Relaxed crystal structures

SrCaNCl (R3m), relaxed in r2SCAN:
{"group": "R3m", "cell": {"a": 3.763, "c": 20.458}, "sites": [["Sr", "3a", 0, 0, 0.7334], ["Ca", "3a", 0, 0, 0.2745], ["N", "3a", 0, 0, -0.0003], ["Cl", "3a", 0, 0, 0.5084]]}

SrCaNH (R3m), relaxed in r2SCAN:
{"group": "R3m", "cell": {"a": 3.678, "c": 18.262}, "sites": [["Sr", "3a", 0, 0, 0.7474], ["Ca", "3a", 0, 0, 0.2714], ["N", "3a", 0, 0, 0.0038], ["H", "3a", 0, 0, 0.5125]]}

Sr3Ca3P2Cl6 (I213), relaxed in r2SCAN:
{"group": "I2_13", "cell": {"a": 11.715}, "sites": [["Sr", "12b", -0.0038, 0, 0.25], ["Ca", "12b", 0.504, 0, 0.25], ["P", "8a", -0.0058, -0.0058, -0.0058], ["Cl", "12b", 0.2552, 0, 0.25], ["Cl", "12b", 0.7452, 0, 0.25]]}

SrCaNH (F-43m), relaxed in r2SCAN:
{"group": "F-43m", "cell": {"a": 10.437}, "sites": [["Sr", "16e", 0.1332, 0.1332, 0.1332], ["Ca", "16e", 0.6101, 0.6101, 0.6101], ["N", "16e", 0.3786, 0.3786, 0.3786], ["H", "16e", 0.8696, 0.8696, 0.8696]]}

SrCaNF (F-43m), relaxed in r2SCAN:
{"group": "F-43m", "cell": {"a": 10.28}, "sites": [["Sr", "16e", 0.1315, 0.1315, 0.1315], ["Ca", "16e", 0.6126, 0.6126, 0.6126], ["N", "16e", 0.3782, 0.3782, 0.3782], ["F", "16e", 0.867, 0.867, 0.867]]}

Sr2Ca2SnS5 (C2/m), relaxed in r2SCAN:
{"group": "I2/m", "cell": {"a": 9.27, "b": 5.877, "c": 9.305, "beta": 90.26}, "sites": [["Sn", "2a", 0, 0, 0], ["Sr", "4i", 0.3981, 0, 0.1987], ["Ca", "4i", 0.7979, 0, 0.3976], ["S", "2b", 0, 0.5, 0], ["S", "4i", 0.2945, 0, 0.8931], ["S", "4i", 0.0949, 0, 0.3096]]}

Sr2Ca2SnS5 (C2), relaxed in r2SCAN:
{"group": "C2", "cell": {"a": 13.094, "b": 5.906, "c": 9.271, "beta": 134.72}, "sites": [["Sr", "4c", 0.1985, 0, 0.8007], ["Ca", "4c", 0.103, 0.5028, 0.4022], ["Sn", "2a", 0, 0.9904, 0], ["S", "2a", 0, 0.5481, 0], ["S", "4c", 0.1076, 0.9992, 0.4032], ["S", "4c", 0.189, 0.4989, 0.785]]}

Sr2Ca2SnSe5 (C2), relaxed in r2SCAN:
{"group": "C2", "cell": {"a": 13.623, "b": 6.137, "c": 9.641, "beta": 134.79}, "sites": [["Sr", "4c", 0.1982, 0, 0.8005], ["Ca", "4c", 0.1024, 0.5018, 0.401], ["Sn", "2a", 0, 0.984, 0], ["Se", "2a", 0, 0.5321, 0], ["Se", "4c", 0.1067, 0.9996, 0.4014], ["Se", "4c", 0.1914, 0.4992, 0.7866]]}

SrCa3SnS5 (P1), relaxed in r2SCAN:
{"group": "P1", "cell": {"a": 7.111, "b": 5.838, "c": 7.141, "alpha": 65.68, "beta": 80.08, "gamma": 65.54}, "sites": [["Sn", "1a", 0, 0.99, 0], ["Sr", "1a", 0.595, 0.8024, 0.7973], ["Ca", "1a", 0.4011, 0.2041, 0.1942], ["Ca", "1a", 0.1953, 0.6076, 0.5919], ["Ca", "1a", 0.8013, 0.4031, 0.3964], ["S", "1a", 0.0083, 0.5379, -0.0011], ["S", "1a", 0.1932, 0.1135, 0.577], ["S", "1a", 0.8018, 0.9035, 0.3897], ["S", "1a", 0.4036, 0.6933, 0.2092], ["S", "1a", 0.5882, 0.3075, 0.7916]]}

Sr3Ca2SnS6 (P1), relaxed in r2SCAN:
{"group": "P1", "cell": {"a": 7.228, "b": 5.938, "c": 8.358, "alpha": 90.39, "beta": 73.44, "gamma": 65.84}, "sites": [["Sn", "1a", 0.02, 0.98, 0.995], ["Sr", "1a", 0.3452, 0.3279, 0.1701], ["Sr", "1a", 0.681, 0.6589, 0.3389], ["Sr", "1a", 0.0099, -0.0041, 0.5083], ["Ca", "1a", 0.3421, 0.3334, 0.6763], ["Ca", "1a", 0.6767, 0.6664, 0.8385], ["S", "1a", 0.0092, 0.5457, 0.9941], ["S", "1a", 0.3509, 0.8233, 0.1625], ["S", "1a", 0.6603, 0.1682, 0.3561], ["S", "1a", 0.0114, 0.4947, 0.5174], ["S", "1a", 0.3451, 0.8297, 0.684], ["S", "1a", 0.6688, 0.1677, 0.8351]]}

Sr3Ca2SnS6 (C2/m), relaxed in r2SCAN:
{"group": "C2/m", "cell": {"a": 7.242, "b": 12.542, "c": 7.207, "beta": 109.57}, "sites": [["Sr", "2a", 0, 0, 0], ["Sr", "4g", 0, 0.3353, 0], ["Ca", "4h", 0, 0.1673, 0.5], ["Sn", "2d", 0, 0.5, 0.5], ["S", "4i", 0.2403, 0, 0.7392], ["S", "8j", 0.2496, 0.3304, 0.7396]]}

Sr3Ca2SnS6 (Cmcm), relaxed in r2SCAN:
{"group": "Cmcm", "cell": {"a": 4.164, "b": 70.983, "c": 4.175}, "sites": [["Sn", "4c", 0, 0.0226, 0.25], ["S", "4c", 0, 0.0611, 0.25], ["Sr", "4c", 0, 0.1032, 0.25], ["S", "4c", 0, 0.1463, 0.25], ["Ca", "4c", 0, 0.1872, 0.25], ["S", "4c", 0, 0.2281, 0.25], ["Sr", "4c", 0, 0.2712, 0.25], ["S", "4c", 0, 0.3128, 0.25], ["Sr", "4c", 0, 0.3543, 0.25], ["S", "4c", 0, 0.3972, 0.25], ["Ca", "4c", 0, 0.4383, 0.25], ["S", "4c", 0, 0.476, 0.25]]}

Sr3Ca2SnS6 (P1), relaxed in r2SCAN:
{"group": "P1", "cell": {"a": 7.242, "b": 11.835, "c": 8.338, "alpha": 90, "beta": 73.27, "gamma": 65.86}, "sites": [["Sn", "1a", 0.01, 0.993, 0], ["Sn", "1a", -0.0077, 0.4965, 0.0045], ["Sr", "1a", 0.3304, 0.1696, 0.1686], ["Sr", "1a", 0.679, 0.8295, 0.3309], ["Sr", "1a", 0.3275, 0.1699, 0.6724], ["Sr", "1a", 0.6761, 0.8302, 0.8353], ["Sr", "1a", 0.0022, -0.0002, 0.5021], ["Sr", "1a", 0.0019, 0.4994, 0.5021], ["Ca", "1a", 0.3415, 0.664, 0.167], ["Ca", "1a", 0.6635, 0.3365, 0.3367], ["Ca", "1a", 0.338, 0.665, 0.6684], ["Ca", "1a", 0.6591, 0.3381, 0.8378], ["S", "1a", -0.0178, 0.2788, 0.007], ["S", "1a", 0.0216, 0.7687, -0.0029], ["S", "1a", 0.3438, 0.4191, 0.1652], ["S", "1a", 0.341, 0.9095, 0.1672], ["S", "1a", 0.6662, 0.0886, 0.3344], ["S", "1a", 0.6569, 0.5806, 0.3381], ["S", "1a", -0.0153, 0.2543, 0.5065], ["S", "1a", 0.0192, 0.7446, 0.4978], ["S", "1a", 0.3428, 0.4192, 0.6685], ["S", "1a", 0.3421, 0.9093, 0.6672], ["S", "1a", 0.6668, 0.0883, 0.8375], ["S", "1a", 0.6562, 0.581, 0.8389]]}
